Relaxed surfaces of CuO2Rb3F2 (Immm)

Miller indices refer to the conventional cell with roughly a = 4.3 Å, b = 5.4 Å, c = 27.2 Å. A slab's termination, or an adsorbate's site, needn't be the most stable one. Unless it was free, the lattice is the bulk crystal's, which may come from another functional.

A (001) slab (2 Cu, 4 F, 4 O and 6 Rb atoms), relaxed in r2SCAN with the first 4 atoms held:
16
Lattice="4.3251 0 0 0 5.4322 0 0 0 28.262" pbc="T T F"
Rb 2.163 0 12.958
Rb 0 2.716 14.192
F 0 0 14.901
F 2.163 2.716 15.926
Rb 2.163 0 8.085
O 0 1.344 9.234
O 0 4.088 9.234
Cu 0 2.716 10.438
Cu 0 0 10.46
O 0 1.364 11.664
O 0 4.068 11.664
Rb 2.163 0 16.554
Rb 0 2.716 18.047
F 0 0 18.535
F 2.163 2.716 19.751
Rb 2.163 0 20.16

A (001) slab (2 Cu, 4 F, 4 O and 6 Rb atoms), relaxed in r2SCAN:
16
Lattice="4.3251 0 0 0 5.4322 0 0 0 28.2309" pbc="T T F"
Rb 2.163 0 8.1
F 2.163 2.716 8.664
F 0 0 9.648
Rb 0 2.716 10.292
Rb 2.163 0 11.653
O 0 1.357 12.901
O 0 4.075 12.901
Cu 0 0 14.115
Cu 0 2.716 14.115
O 0 1.357 15.33
O 0 4.075 15.33
Rb 2.163 0 16.578
Rb 0 2.716 17.939
F 0 0 18.582
F 2.163 2.716 19.567
Rb 2.163 0 20.131

A (107) slab (8 Cu, 16 F, 16 O and 24 Rb atoms), relaxed in r2SCAN with the first 32 atoms held:
64
Lattice="5.4322 0 0 -2.7161 20.3472 0 0 0 26.3773" pbc="T T F"
O -1.356 14.14 10.84
O 1.356 14.14 10.84
F 0 8.763 11.325
Rb 0 11.67 11.326
F 0 3.088 11.479
Rb 0 6.005 11.492
Rb 0 0.32 11.635
Cu 0 14.952 11.744
Cu 2.716 14.952 11.744
Rb 2.716 9.236 11.853
Rb 2.716 3.551 11.996
F 2.716 6.469 12.008
F 2.716 0.794 12.162
Rb 0 18.234 12.162
O -1.356 15.763 12.647
O 1.356 15.763 12.647
O -1.356 10.922 13.73
O 1.356 10.922 13.73
F 0 5.545 14.216
Rb 0 8.452 14.216
Rb 0 2.787 14.382
F 2.716 20.217 14.37
Rb 2.716 17.45 14.525
Cu 0 11.734 14.634
Cu 2.716 11.734 14.634
Rb 2.716 6.018 14.743
Rb 2.716 0.333 14.886
F 2.716 3.251 14.898
Rb 0 15.016 15.052
F 0 17.923 15.052
O -1.356 12.545 15.537
O 1.356 12.545 15.537
O -1.36 17.21 8.26
O 1.36 17.21 8.26
Rb 0 14.895 8.393
F 0 11.954 8.522
Rb 0 9.279 8.598
Rb 0 3.776 8.734
F 0 6.381 8.728
Rb 2.716 12.398 8.974
Cu 0 18.176 8.952
Cu 2.716 18.16 8.983
Rb 2.716 6.737 9.137
F 2.716 9.516 9.128
F 2.716 3.851 9.186
Rb 2.716 1.03 9.378
O -1.362 19.148 9.718
O 1.362 19.148 9.718
O 1.362 7.538 16.659
O 4.071 7.538 16.659
Rb 0 5.308 17
F 0 2.487 17.191
F 2.716 17.169 17.249
Rb 2.716 19.949 17.241
Cu 0 8.509 17.425
Cu 2.716 8.526 17.394
Rb 2.716 14.288 17.403
Rb 2.716 2.563 17.643
F 0 20.304 17.649
Rb 0 17.407 17.779
F 0 14.731 17.856
Rb 0 11.791 17.985
O 1.36 9.476 18.117
O 4.072 9.476 18.117

A (103) slab (6 Cu, 12 F, 12 O and 18 Rb atoms), relaxed in r2SCAN:
48
Lattice="5.4322 0 0 -2.7161 15.0645 0 0 0 27.5369" pbc="T T F"
Rb 0 6.212 8.127
F 2.716 5.398 8.183
Rb 2.716 12.763 9.087
Rb 2.716 3.029 9.194
O -1.345 8.393 9.491
O 1.345 8.393 9.491
F 0 3.492 9.592
Cu 2.716 9.546 9.769
Cu 0 9.559 9.815
O -1.366 10.735 10.126
O 1.366 10.735 10.126
F 2.716 0.26 10.239
Rb 0 1.016 10.713
Rb 2.716 6.327 10.736
Rb 0 12.868 11.476
F 2.716 13.514 11.697
F 2.716 3.56 11.955
Rb 0 4.302 12.179
Rb 2.716 10.761 12.785
Rb 2.716 1.142 13.103
F 0 1.707 13.385
O 1.36 6.474 13.356
O 4.072 6.474 13.356
Cu 0 7.614 13.768
Cu 2.716 7.614 13.768
O -1.36 8.754 14.181
O 1.36 8.754 14.181
F 0 13.521 14.151
Rb 2.716 14.085 14.434
Rb 2.716 4.467 14.752
Rb 0 10.926 15.357
F 2.716 11.668 15.582
F 2.716 1.714 15.84
Rb 0 2.359 16.061
Rb 2.716 8.901 16.801
Rb 0 14.211 16.824
F 2.716 14.968 17.298
O 1.366 4.492 17.411
O 4.067 4.492 17.411
Cu 0 5.668 17.721
Cu 2.716 5.681 17.768
F 0 11.736 17.945
O 1.345 6.835 18.046
O 4.087 6.835 18.046
Rb 2.716 12.199 18.343
Rb 2.716 2.464 18.45
Rb 0 9.015 19.41
F 2.716 9.83 19.354

A (105) slab (8 Cu, 16 F, 16 O and 24 Rb atoms), relaxed in r2SCAN with the first 24 atoms held:
64
Lattice="5.4322 0 0 -2.7161 17.3714 0 0 0 29.5791" pbc="T T F"
Rb 0 15.284 12.225
F 0 12.418 12.708
O 1.36 2.169 12.847
O 4.073 2.169 12.847
Rb 2.716 12.972 13.149
Rb 0 9.726 13.331
F 0 6.847 13.804
F 2.716 10.269 13.763
Rb 2.716 7.39 14.236
Rb 0 4.144 14.418
O -1.356 14.947 14.72
O 1.356 14.947 14.72
F 2.716 4.699 14.859
Rb 2.716 1.832 15.342
Cu 0 15.898 15.476
Cu 2.716 15.898 15.476
Rb 0 12.592 15.61
F 0 9.725 16.094
O -1.356 16.848 16.232
O 1.356 16.848 16.232
Rb 2.716 10.28 16.535
Rb 0 7.034 16.716
F 2.716 7.577 17.148
F 0 4.155 17.19
O 1.354 2.898 8.314
O 4.079 2.898 8.314
Rb 2.716 7.214 8.67
Rb 2.716 0.631 8.81
Cu 0 3.975 8.834
Cu 2.716 3.982 8.794
O 1.359 5.083 9.368
O 4.073 5.083 9.368
F 0 15.132 9.382
Rb 2.716 15.64 9.761
Rb 0 12.505 9.919
F 0 9.636 10.383
F 2.716 12.897 10.426
Rb 0 6.892 11.042
Rb 2.716 10.17 10.975
O 1.358 0.23 11.376
O 4.075 0.23 11.376
F 2.716 7.505 11.436
Rb 2.716 4.479 11.907
Cu 0 1.202 12.105
Cu 2.716 1.199 12.106
Rb 2.716 4.58 17.552
Rb 0 1.39 17.842
F 2.716 1.999 18.203
O -1.353 12.141 18.181
O 1.353 12.141 18.181
Cu 2.716 13.176 18.824
Rb 0 16.494 18.76
Rb 0 9.946 18.871
Cu 0 13.176 18.865
F 0 7.287 19.536
O -1.37 14.187 19.488
O 1.37 14.187 19.488
Rb 2.716 7.344 19.937
Rb 0 4.39 20.049
F 2.716 4.81 20.348
F 0 1.713 20.531
Rb 2.716 1.978 21.013
Rb 2.716 16.003 21.318
F 0 16.799 21.462
